Relaxed surfaces of K2Nb5O9 (P4/mmm)

Miller indices refer to the conventional cell with roughly a = 4.1 Å, c = 12.3 Å. A slab's termination, or an adsorbate's site, needn't be the most stable one. Unless it was free, the lattice is the bulk crystal's, which may come from another functional.

A (001) slab (K2Nb5O9), relaxed in r2SCAN with the first 6 atoms held:
16
Lattice="4.1051 0 0 0 4.1051 0 0 0 25.8832" pbc="T T F"
Nb 0 0 11.758
O 2.053 0 11.801
O 0 2.053 11.801
Nb 2.053 0 13.913
Nb 0 2.053 13.913
O 2.053 2.053 13.913
O 2.053 0 7.616
O 0 2.053 7.616
Nb 0 0 7.805
O 0 0 9.625
K 2.053 2.053 9.653
O 2.053 0 16.041
O 0 2.053 16.041
Nb 0 0 16.25
O 0 0 18.091
K 2.053 2.053 18.17
